Relaxed structures from a DFT study of these cases:
- an N vacancy with added 2 H near the interface of SiO2 on GaN(1-100)
- an N vacancy near the interface of SiO2 on GaN(1-100)

They can include metastable forms and reference structures, such as a clean host or a free molecule. Learned potentials proposed many of the starting structures, and made any amorphous part.

A periodic cell (Ga80H6N79O70Si35, charge +2, net moment 1 μB), relaxed in r2SCAN:
270
Lattice="12.7344 0 0 0 10.3688 0 -0.7418 0.9081 25.2844" pbc="T T T"
N 10.879 4.698 0.464
Ga 10.894 2.722 0.602
Ga 1.395 2.785 0.641
N 1.384 4.74 0.641
N 4.573 4.827 0.597
Ga 10.928 7.929 0.628
Ga 1.391 8.033 0.606
N 10.844 9.885 0.624
N 1.457 10.018 0.573
N 7.711 4.616 0.701
Ga 7.737 8.004 0.672
Ga 4.589 2.871 0.765
Ga 4.543 8.046 0.757
N 4.615 10.003 0.793
Ga 7.726 2.693 0.921
N 7.692 9.966 0.882
Ga 12.516 0.233 1.47
Ga 12.485 5.422 1.469
N 2.973 2.228 1.644
N 12.51 2.182 1.551
Ga 6.156 5.425 1.634
Ga 9.326 5.366 1.563
Ga 2.963 5.472 1.557
N 9.341 7.311 1.611
N 2.924 7.412 1.648
N 12.541 7.374 1.57
Ga 9.335 0.206 1.703
Ga 2.981 0.277 1.658
N 9.392 2.15 1.717
N 6.151 7.365 1.651
Ga 6.14 0.26 1.804
N 6.104 2.2 1.803
N 12.499 4.788 3.338
Ga 12.506 2.826 3.388
N 2.964 4.812 3.401
N 9.337 4.776 3.42
Ga 9.343 7.98 3.442
Ga 12.522 8.015 3.4
N 12.518 9.976 3.351
Ga 9.36 2.824 3.504
Ga 2.958 2.857 3.462
N 6.143 4.803 3.471
Ga 2.939 8.029 3.47
Ga 6.15 8.006 3.485
N 9.342 9.934 3.508
N 2.958 9.985 3.47
Ga 6.139 2.854 3.573
N 6.14 9.952 3.583
Ga 1.345 0.258 4.335
Ga 1.35 5.438 4.303
Ga 10.94 5.43 4.321
Ga 7.758 0.237 4.423
Ga 10.955 0.234 4.35
Ga 4.531 0.257 4.421
N 1.352 2.212 4.351
N 4.526 2.209 4.427
N 7.761 2.194 4.427
N 10.956 2.189 4.389
Ga 7.753 5.432 4.364
Ga 4.537 5.451 4.361
N 1.349 7.389 4.383
N 4.537 7.395 4.394
N 7.751 7.375 4.395
N 10.948 7.378 4.368
Ga 7.752 2.849 6.238
Ga 10.932 2.848 6.204
Ga 1.356 2.853 6.179
Ga 4.541 2.859 6.233
N 1.359 4.808 6.162
N 4.55 4.811 6.205
N 7.747 4.803 6.21
N 10.928 4.804 6.178
Ga 1.361 8.039 6.207
Ga 4.542 8.038 6.223
Ga 7.745 8.032 6.221
Ga 10.942 8.031 6.199
N 1.356 9.992 6.185
N 4.536 9.986 6.247
N 10.937 9.983 6.202
N 7.746 9.98 6.255
Ga 2.936 0.267 7.119
Ga 6.137 0.261 7.127
Ga 9.35 0.263 7.121
Ga 12.517 0.262 7.117
N 2.941 2.219 7.118
N 6.149 2.217 7.142
N 12.512 2.215 7.128
Ga 9.344 5.448 7.101
Ga 2.946 5.455 7.089
Ga 6.147 5.452 7.102
Ga 12.514 5.453 7.092
N 6.141 7.401 7.149
N 9.35 7.398 7.133
N 9.344 2.218 7.157
N 2.947 7.406 7.154
N 12.522 7.403 7.172
Ga -0.229 2.867 8.938
Ga 2.951 2.866 8.927
N -0.222 4.826 8.949
N 2.954 4.822 8.931
Ga 9.353 8.065 8.945
Ga 6.147 2.868 8.956
Ga 9.327 2.866 8.979
N 6.15 4.822 8.955
N 9.338 4.82 8.963
Ga -0.196 8.057 9.006
Ga 2.952 8.065 8.983
Ga 6.129 8.054 8.972
N -0.222 10.002 8.964
N 2.94 10.007 8.958
N 6.13 10 8.965
N 9.335 10.014 8.972
N 1.359 2.214 9.833
N 4.553 2.223 9.85
Ga 1.376 5.5 9.834
Ga 4.544 5.476 9.832
Ga 7.736 5.453 9.841
Ga 10.933 5.475 9.841
Ga 7.719 10.664 9.841
N 10.92 2.243 9.907
N 7.726 2.252 9.934
N 4.531 7.425 9.94
N 7.762 7.403 9.865
N 10.922 7.42 9.928
Ga 1.361 10.623 9.897
Ga 4.529 10.634 9.868
Ga 10.937 10.652 9.871
N 1.402 7.442 9.997
Ga 1.373 2.913 11.596
Ga 4.537 2.881 11.641
N 4.559 4.84 11.648
N 1.379 4.876 11.649
Ga 7.733 8.107 11.631
Ga 10.927 2.887 11.72
N 7.754 4.827 11.748
N 10.901 4.856 11.738
Ga 10.966 8.102 11.738
N 1.359 9.986 11.737
N 4.5 10.011 11.699
N 7.697 10.033 11.666
N 10.936 10.017 11.714
Ga 7.691 2.864 11.78
Ga 4.529 8.078 11.78
Ga 1.427 8.072 11.888
Ga 9.325 5.595 12.442
N 2.935 2.283 12.515
O -0.218 7.317 12.546
Ga 9.312 10.643 12.549
N 9.326 2.211 12.614
N -0.188 2.282 12.587
Ga -0.185 5.416 12.616
Ga 6.11 5.432 12.624
Ga 2.975 5.464 12.59
N 6.205 7.384 12.567
Ga 6.09 10.597 12.645
N 6.084 2.193 12.731
N 9.357 7.49 12.746
Ga 2.931 10.668 12.698
Ga -0.211 10.622 12.761
N 3.026 7.415 13.044
H 9.362 2.449 13.606
Si 2.89 2.948 14.144
O 2.921 4.537 14.12
Si 0.01 2.902 14.209
O -0.194 4.498 14.197
O 6.089 4.472 14.176
Si 6.222 7.999 14.21
O 5.992 9.578 14.168
O 9.118 9.868 14.174
H 2.874 10.356 14.184
Si 5.766 2.912 14.331
Si 9.057 8.294 14.322
O 1.474 2.442 14.768
O 4.274 2.451 14.819
Si 3.498 7.503 14.837
H 0.77 8.329 14.802
O 5.072 7.061 14.864
O 7.671 7.643 14.864
H 1.07 9.005 14.893
O 11.591 2.13 15.08
O 10.108 5.301 15.244
O 10.17 7.937 15.446
O 6.68 2.263 15.476
O 3.64 8.921 15.66
O 2.653 6.517 15.821
Si 10.737 6.598 16.029
O -0.478 6.783 16.389
O 8.129 4.063 16.602
Si 9.624 4.506 16.611
Si 11.502 2.099 16.688
Si 7.315 2.657 16.885
O 8.256 1.396 17.147
O 10.645 3.427 17.109
O 10.761 0.823 17.331
O 0.228 2.295 17.291
Si 3.913 9.101 17.263
Si 2.803 6.348 17.45
O 9.979 5.945 17.496
O 0.46 9.001 17.579
O 2.805 10.209 17.696
Si 0.101 7.444 17.783
O 3.703 7.613 17.902
O 3.436 4.971 18.007
O 5.31 9.567 17.959
O 1.329 6.477 18.129
Si 9.371 0.91 18.185
O 6.437 3.038 18.157
Si 1.485 9.837 18.544
O 11.602 7.381 18.839
O 9.01 9.844 18.768
Si 0.546 2.296 18.885
O 1.726 3.313 19.115
Si 10.259 6.558 19.118
O 0.88 0.766 19.257
O 9.468 2.062 19.323
Si 3.155 3.984 19.284
O 4.242 2.805 19.394
O 8.926 7.372 19.389
Si 5.813 2.524 19.565
Si 5.62 9.82 19.562
O 6.133 0.966 19.729
O 11.995 2.808 19.701
O 1.879 8.769 19.662
Si 8.505 8.851 19.938
O 6.892 8.916 20.066
O 10.52 5.405 20.172
Si 10.672 2.218 20.412
O 4.267 9.656 20.453
O 3.124 4.76 20.686
O 6.445 3.249 20.863
Si 2.968 8.74 20.854
O 11.012 11.093 20.86
O 3.573 7.281 20.97
O 5.556 5.671 21.172
O 8.239 5.097 21.272
O 9.382 9.09 21.28
O 10.174 3.248 21.545
Si 9.811 4.822 21.538
Si 3.97 5.845 21.506
Si 6.723 4.645 21.627
O 12.044 8.86 21.83
Si 10.737 9.831 21.83
O 2.061 9.102 22.119
Si 0.594 9.223 22.803
O 10.397 5.55 22.869
O 3.54 5.728 23.07
O 0.323 10.814 23.087
O 6.654 4.642 23.237
O 10.547 10.461 23.289
O 2.627 0.879 23.807
O 8.212 11.024 23.794
O 8.286 6.555 23.905
O 5.428 11.061 23.856
O 5.639 6.833 24.103
Si 1.089 1.262 24.229
Si 9.88 6.413 24.163
O 0.577 8.373 24.166
Si 9.733 1.044 24.275
O 0.761 2.823 24.325
Si 6.897 5.859 24.267
Si 4.046 6.602 24.332
O 10.437 7.892 24.344
O 10.06 2.613 24.358
H 7.081 8.708 24.45
Si 6.861 1.148 24.524
Si 4.028 1.293 24.468
O 4.078 2.889 24.506
O 3.465 8.077 24.473
O 6.972 2.717 24.654
H 0.664 6.005 24.965

A periodic cell (Ga80H6N79O70Si35, charge +3), relaxed in r2SCAN:
270
Lattice="12.7344 0 0 0 10.3688 0 -0.7418 0.9081 25.2844" pbc="T T T"
N 10.886 4.686 0.467
Ga 10.901 2.71 0.602
Ga 1.402 2.77 0.641
N 1.391 4.726 0.645
N 4.579 4.814 0.598
Ga 10.935 7.917 0.63
Ga 1.398 8.018 0.604
N 10.851 9.872 0.625
N 1.463 10.003 0.576
N 7.719 4.603 0.705
Ga 7.744 7.992 0.673
Ga 4.595 2.857 0.765
Ga 4.55 8.034 0.76
N 4.622 9.989 0.798
Ga 7.733 2.68 0.922
N 7.699 9.954 0.886
Ga 12.523 0.22 1.467
Ga 12.491 5.409 1.468
N 2.979 2.214 1.649
N 12.517 2.169 1.556
Ga 6.163 5.411 1.632
Ga 9.333 5.353 1.563
Ga 2.971 5.458 1.556
N 9.348 7.298 1.617
N 12.548 7.36 1.575
Ga 9.343 0.193 1.703
Ga 2.988 0.263 1.658
N 9.399 2.137 1.721
N 2.931 7.398 1.653
N 6.159 7.351 1.656
Ga 6.147 0.247 1.805
N 6.111 2.187 1.808
N 12.507 4.775 3.344
Ga 12.513 2.813 3.387
N 2.971 4.799 3.408
N 9.344 4.764 3.427
Ga 9.35 7.967 3.443
Ga 12.529 8.002 3.4
N 12.525 9.964 3.357
Ga 2.966 2.844 3.462
Ga 9.368 2.812 3.505
N 6.151 4.791 3.477
Ga 2.946 8.016 3.469
Ga 6.158 7.993 3.485
N 9.349 9.921 3.514
N 2.965 9.972 3.477
Ga 6.146 2.842 3.574
N 6.148 9.94 3.589
Ga 1.353 0.247 4.333
Ga 10.961 0.223 4.348
Ga 1.357 5.426 4.302
Ga 10.947 5.418 4.32
Ga 4.54 0.245 4.419
Ga 7.765 0.225 4.423
N 1.359 2.2 4.359
N 4.534 2.197 4.434
N 7.769 2.182 4.435
N 10.963 2.177 4.397
Ga 4.544 5.439 4.361
Ga 7.761 5.42 4.364
N 1.356 7.376 4.39
N 4.544 7.382 4.401
N 7.759 7.363 4.403
N 10.956 7.366 4.376
Ga 1.364 2.844 6.178
Ga 4.551 2.849 6.233
Ga 7.758 2.839 6.239
Ga 10.939 2.839 6.204
N 1.366 4.798 6.171
N 4.558 4.8 6.214
N 7.755 4.792 6.22
N 10.935 4.794 6.188
Ga 1.369 8.027 6.207
Ga 4.551 8.026 6.222
Ga 7.752 8.021 6.221
Ga 10.949 8.02 6.198
N 1.364 9.981 6.195
N 10.943 9.972 6.212
N 4.547 9.974 6.253
N 7.754 9.969 6.265
Ga 2.949 0.258 7.11
N 2.948 2.208 7.127
N 12.519 2.206 7.139
Ga 2.954 5.445 7.089
Ga 6.155 5.443 7.105
Ga 9.351 5.439 7.103
Ga 12.522 5.444 7.092
N 9.358 7.389 7.144
Ga 6.145 10.621 7.128
Ga 9.355 10.623 7.118
Ga 12.524 10.623 7.11
N 6.157 2.207 7.152
N 9.353 2.208 7.169
N -0.205 7.394 7.183
N 2.955 7.396 7.162
N 6.149 7.392 7.158
Ga -0.222 2.864 8.938
Ga 2.965 2.863 8.925
N 2.96 4.816 8.944
Ga 9.355 8.051 8.947
Ga 6.155 2.862 8.957
Ga 9.33 2.862 8.98
N -0.216 4.821 8.963
N 6.158 4.816 8.969
N 9.347 4.814 8.978
Ga -0.188 8.048 9.005
Ga 2.967 8.05 8.981
Ga 6.138 8.045 8.974
N -0.216 9.997 8.979
N 2.959 9.995 8.963
N 6.139 9.992 8.978
N 9.338 10.003 8.986
N 1.367 2.208 9.846
Ga 7.743 5.448 9.85
Ga 1.383 5.494 9.837
Ga 4.553 5.469 9.84
Ga 10.939 5.472 9.846
Ga 10.928 10.649 9.845
Ga 7.721 10.661 9.847
N 4.561 2.217 9.861
N 7.734 2.247 9.947
N 10.928 2.235 9.927
N 7.77 7.397 9.878
N 10.932 7.419 9.943
Ga 1.39 10.62 9.855
Ga 4.543 10.631 9.873
N 1.411 7.437 10.008
N 4.54 7.419 9.952
Ga 1.409 2.933 11.594
Ga 4.552 2.88 11.647
Ga 7.738 8.099 11.64
Ga 10.909 2.912 11.723
N 4.563 4.837 11.663
N 1.379 4.879 11.666
Ga 10.97 8.07 11.75
N 1.376 9.969 11.74
N 4.504 10.005 11.714
N 7.709 10.028 11.678
N 10.946 10.005 11.75
Ga 7.692 2.866 11.786
N 7.763 4.826 11.768
N 10.912 4.864 11.76
Ga 4.542 8.068 11.787
Ga 1.445 8.034 11.887
Ga -0.189 10.733 12.413
N 2.946 2.272 12.524
Ga 9.327 5.592 12.473
N 9.332 2.215 12.63
N -0.181 2.258 12.595
Ga -0.177 5.417 12.644
Ga 6.116 5.43 12.64
Ga 2.987 5.457 12.611
O -0.206 7.328 12.586
N 6.212 7.383 12.582
Ga 9.295 10.654 12.57
N 6.092 2.19 12.739
Ga 6.099 10.597 12.656
Ga 2.962 10.667 12.712
N 9.367 7.491 12.76
N 3.026 7.412 13.054
H 9.361 2.457 13.622
O 2.896 4.52 14.134
Si 0.021 2.867 14.236
Si 2.898 2.933 14.157
O -0.201 4.452 14.2
O 6.077 4.468 14.188
Si 6.23 8.004 14.225
O 6.001 9.583 14.179
O 9.177 9.87 14.191
H 2.773 10.323 14.185
Si 5.773 2.905 14.344
Si 9.073 8.295 14.34
H -0.391 9.905 14.492
H 0.363 9.991 14.469
O 1.485 2.393 14.765
O 4.28 2.433 14.823
O 5.081 7.066 14.876
Si 3.506 7.5 14.855
O 7.682 7.656 14.873
O 11.617 2.045 15.072
O 10.105 5.313 15.225
O 6.687 2.25 15.479
O 10.188 7.94 15.458
O 3.626 8.928 15.653
O 2.653 6.513 15.822
Si 10.752 6.592 16.033
O -0.455 6.779 16.36
O 8.123 4.068 16.583
Si 9.619 4.506 16.59
Si 11.504 2.077 16.69
Si 7.333 2.649 16.887
O 10.636 3.407 17.049
O 8.296 1.399 17.119
O 10.782 0.801 17.343
O 0.23 2.315 17.274
Si 3.917 9.108 17.264
O 10.001 5.928 17.486
Si 2.811 6.343 17.458
O 0.488 8.992 17.527
O 2.812 10.22 17.689
Si 0.116 7.441 17.763
O 3.706 7.617 17.891
O 3.447 4.97 18.012
O 5.318 9.568 17.951
O 1.333 6.468 18.126
Si 9.38 0.901 18.187
O 6.469 3.015 18.166
Si 1.486 9.837 18.524
O 11.608 7.389 18.806
O 8.999 9.839 18.758
Si 0.549 2.301 18.873
O 1.734 3.308 19.105
Si 10.274 6.558 19.117
O 0.862 0.762 19.223
O 9.476 2.059 19.314
Si 3.172 3.963 19.28
O 4.251 2.776 19.351
O 8.937 7.368 19.37
Si 5.819 2.507 19.567
O 1.866 8.769 19.643
Si 5.623 9.804 19.562
O 6.136 0.95 19.743
O 11.993 2.81 19.682
Si 8.507 8.841 19.932
O 6.894 8.896 20.058
O 10.538 5.413 20.174
Si 10.68 2.214 20.409
O 4.264 9.62 20.439
O 3.164 4.709 20.695
Si 2.958 8.714 20.836
O 6.429 3.253 20.861
O 3.535 7.24 20.925
O 11.021 11.089 20.854
O 5.569 5.688 21.179
O 8.248 5.088 21.26
O 9.39 9.084 21.268
O 10.184 3.246 21.539
Si 9.819 4.82 21.536
Si 3.977 5.831 21.5
Si 6.729 4.647 21.624
O 12.046 8.848 21.826
Si 10.744 9.825 21.825
O 2.061 9.075 22.108
Si 0.598 9.204 22.801
O 10.402 5.543 22.87
O 3.545 5.729 23.064
O 0.331 10.796 23.087
O 6.668 4.633 23.235
O 10.552 10.454 23.283
O 2.634 0.858 23.811
O 8.218 11.011 23.798
O 8.293 6.549 23.913
O 5.434 11.044 23.861
O 5.646 6.821 24.112
Si 1.096 1.244 24.229
Si 9.888 6.404 24.166
O 0.583 8.356 24.166
Si 9.739 1.032 24.274
O 0.768 2.806 24.328
Si 6.905 5.848 24.269
Si 4.053 6.593 24.332
O 10.447 7.882 24.349
O 10.066 2.601 24.361
Si 6.866 1.135 24.526
Si 4.034 1.277 24.47
O 4.081 2.873 24.509
O 3.47 8.067 24.478
H 7.089 8.695 24.453
O 6.975 2.704 24.656
H 0.671 5.99 24.969

A periodic cell (Ga80H6N79O70Si35, charge +1), relaxed in r2SCAN:
270
Lattice="12.7344 0 0 0 10.3688 0 -0.7418 0.9081 25.2844" pbc="T T T"
N 10.879 4.702 0.459
Ga 10.895 2.726 0.604
Ga 1.395 2.789 0.641
N 1.385 4.744 0.638
N 4.574 4.835 0.595
Ga 10.928 7.932 0.628
Ga 1.392 8.037 0.608
N 10.843 9.889 0.624
N 1.458 10.023 0.57
N 7.711 4.622 0.698
Ga 7.738 8.01 0.671
Ga 4.59 2.878 0.766
Ga 4.544 8.054 0.761
N 4.616 10.01 0.789
Ga 7.727 2.699 0.922
N 7.693 9.973 0.877
Ga 12.517 0.237 1.473
N 12.511 2.186 1.548
Ga 12.485 5.425 1.471
N 2.974 2.233 1.641
Ga 6.157 5.431 1.637
Ga 9.326 5.371 1.565
Ga 2.963 5.477 1.559
N 9.341 7.315 1.607
N 2.925 7.418 1.646
N 6.153 7.371 1.648
N 12.541 7.378 1.567
Ga 9.336 0.211 1.705
Ga 2.982 0.283 1.659
N 9.392 2.155 1.715
Ga 6.14 0.266 1.804
N 6.104 2.206 1.8
N 12.499 4.791 3.333
N 12.518 9.979 3.346
Ga 12.506 2.829 3.391
N 2.964 4.815 3.397
N 9.337 4.78 3.415
Ga 9.342 7.983 3.444
Ga 12.521 8.018 3.402
Ga 9.361 2.828 3.507
Ga 2.958 2.86 3.464
N 6.143 4.807 3.467
Ga 2.939 8.033 3.472
Ga 6.151 8.01 3.486
N 9.342 9.937 3.504
N 2.958 9.989 3.465
Ga 6.138 2.858 3.575
N 6.139 9.957 3.576
Ga 1.345 0.26 4.339
N 1.352 2.215 4.346
Ga 1.349 5.441 4.306
Ga 10.94 5.432 4.324
Ga 7.757 0.24 4.424
Ga 10.955 0.236 4.354
Ga 4.531 0.26 4.423
N 4.526 2.212 4.422
N 7.76 2.198 4.421
N 10.956 2.192 4.385
Ga 7.753 5.436 4.365
Ga 4.536 5.454 4.363
N 1.349 7.391 4.377
N 4.537 7.398 4.389
N 7.751 7.378 4.389
N 10.947 7.38 4.362
Ga 7.751 2.85 6.241
Ga 10.932 2.847 6.208
Ga 1.355 2.852 6.184
Ga 4.54 2.859 6.237
N 1.358 4.808 6.154
N 4.55 4.811 6.197
N 7.746 4.803 6.202
N 10.927 4.803 6.171
Ga 1.36 8.039 6.21
Ga 4.541 8.04 6.225
Ga 7.745 8.034 6.224
Ga 10.941 8.032 6.201
N 1.355 9.992 6.178
N 4.536 9.988 6.239
N 7.743 9.982 6.245
N 10.938 9.983 6.195
Ga 2.934 0.266 7.124
Ga 6.136 0.26 7.129
Ga 9.349 0.262 7.123
Ga 12.518 0.259 7.127
N 2.941 2.219 7.113
N 6.147 2.217 7.136
N 9.342 2.218 7.15
N 12.512 2.214 7.122
Ga 9.343 5.447 7.104
Ga 2.946 5.455 7.09
Ga 6.147 5.452 7.102
Ga 12.514 5.451 7.095
N 2.948 7.405 7.145
N 6.14 7.401 7.143
N 9.348 7.397 7.124
N 12.52 7.401 7.161
Ga -0.23 2.856 8.946
Ga 2.944 2.858 8.935
N -0.223 4.818 8.939
N 2.957 4.816 8.92
N 6.149 4.819 8.945
Ga 9.356 8.066 8.946
N 2.939 10.007 8.948
Ga 6.144 2.863 8.959
Ga 9.331 2.858 8.984
N 9.335 4.814 8.952
Ga -0.197 8.055 9.007
Ga 2.947 8.068 8.985
Ga 6.127 8.053 8.976
N -0.222 9.998 8.957
N 6.128 9.998 8.958
N 9.331 10.013 8.954
N 1.359 2.208 9.832
N 4.552 2.218 9.847
Ga 7.735 5.449 9.838
Ga 1.377 5.495 9.829
Ga 4.543 5.472 9.829
Ga 10.933 5.468 9.839
Ga 7.722 10.656 9.841
N 7.723 2.247 9.928
N 10.918 2.237 9.9
N 4.53 7.422 9.936
N 7.76 7.399 9.858
N 10.919 7.41 9.911
Ga 1.353 10.61 9.932
Ga 4.522 10.626 9.872
Ga 10.941 10.641 9.895
N 1.401 7.432 9.976
Ga 1.349 2.893 11.609
Ga 4.526 2.873 11.643
N 4.564 4.832 11.637
N 1.391 4.873 11.633
Ga 7.736 8.107 11.629
Ga 10.945 2.86 11.729
N 7.751 4.819 11.736
N 10.896 4.848 11.722
Ga 10.969 8.12 11.727
N 1.378 9.975 11.732
N 4.507 10.008 11.697
N 7.688 10.03 11.661
N 10.911 10.006 11.693
Ga 7.693 2.854 11.781
Ga 4.526 8.079 11.784
Ga 1.42 8.091 11.879
Ga 9.328 5.591 12.421
N 2.93 2.281 12.519
O -0.219 7.304 12.499
Ga 9.329 10.628 12.538
N 9.322 2.202 12.607
N -0.19 2.345 12.605
Ga -0.183 5.414 12.589
Ga 6.111 5.426 12.616
Ga 2.973 5.464 12.575
N 6.207 7.377 12.563
Ga 6.089 10.589 12.643
N 6.08 2.188 12.731
N 9.353 7.479 12.738
Ga 2.907 10.657 12.694
N 3.041 7.405 13.046
Ga -0.223 10.47 13.133
H 9.366 2.437 13.599
Si 2.885 2.957 14.141
O 2.959 4.546 14.11
Si 0.004 2.971 14.198
O 6.1 4.468 14.171
O -0.165 4.58 14.212
Si 6.23 7.989 14.207
O 5.994 9.567 14.17
O 9.079 9.858 14.167
H 2.923 10.363 14.185
Si 5.759 2.91 14.326
Si 9.057 8.285 14.307
O 1.463 2.501 14.783
O 4.27 2.457 14.826
Si 3.506 7.489 14.83
H 0.91 8.763 14.786
O 5.084 7.055 14.873
O 7.676 7.626 14.865
H 1.014 8.037 14.934
O 11.547 2.275 15.095
O 10.107 5.281 15.259
O 10.181 7.926 15.425
O 6.671 2.263 15.48
O 3.645 8.905 15.665
O 2.686 6.496 15.838
Si 10.742 6.59 16.012
O -0.483 6.757 16.414
O 8.115 4.071 16.616
Si 9.61 4.517 16.633
Si 11.49 2.156 16.69
Si 7.306 2.662 16.884
O 8.247 1.403 17.161
O 10.619 3.453 17.19
O 10.765 0.859 17.32
O 0.219 2.34 17.294
Si 3.916 9.098 17.259
O 9.96 5.969 17.498
Si 2.817 6.35 17.462
O 0.456 8.996 17.575
O 2.809 10.209 17.695
Si 0.103 7.439 17.788
O 3.708 7.62 17.923
O 3.446 4.978 18.041
O 5.311 9.574 17.96
O 1.34 6.484 18.139
Si 9.379 0.918 18.177
O 6.426 3.036 18.161
Si 1.479 9.844 18.527
O 9.033 9.842 18.755
Si 0.538 2.311 18.881
O 11.611 7.378 18.857
O 1.717 3.324 19.137
Si 10.261 6.56 19.113
O 0.872 0.776 19.233
O 9.463 2.045 19.343
Si 3.155 3.975 19.297
O 4.228 2.781 19.388
O 8.934 7.377 19.408
Si 5.802 2.521 19.564
Si 5.622 9.819 19.56
O 6.128 0.967 19.746
O 11.994 2.816 19.715
O 1.867 8.791 19.663
Si 8.517 8.863 19.932
O 6.904 8.926 20.059
O 10.512 5.401 20.165
Si 10.673 2.219 20.418
O 4.276 9.634 20.46
O 3.147 4.724 20.716
Si 2.961 8.735 20.844
O 6.419 3.264 20.862
O 3.532 7.259 20.945
O 11.033 11.101 20.875
O 5.558 5.699 21.178
O 8.234 5.095 21.272
O 9.384 9.112 21.28
Si 9.807 4.824 21.533
Si 3.968 5.846 21.508
O 10.169 3.25 21.55
Si 6.714 4.656 21.626
O 12.046 8.859 21.836
Si 10.744 9.837 21.835
O 2.066 9.096 22.121
Si 0.599 9.222 22.804
O 10.394 5.556 22.863
O 3.54 5.743 23.073
O 0.329 10.814 23.086
O 6.644 4.648 23.236
O 10.552 10.462 23.296
O 2.63 0.888 23.802
O 8.214 11.032 23.79
O 8.284 6.556 23.898
O 5.43 11.071 23.852
O 5.641 6.843 24.103
Si 1.091 1.265 24.229
Si 9.879 6.417 24.161
O 0.581 8.374 24.168
Si 9.735 1.048 24.277
O 0.761 2.826 24.322
Si 6.895 5.863 24.267
Si 4.049 6.614 24.336
O 10.433 7.896 24.341
O 10.063 2.617 24.358
H 7.083 8.717 24.448
Si 6.863 1.156 24.522
Si 4.03 1.301 24.467
O 4.078 2.897 24.504
O 3.469 8.089 24.473
O 6.977 2.725 24.652
H 0.664 6.011 24.963
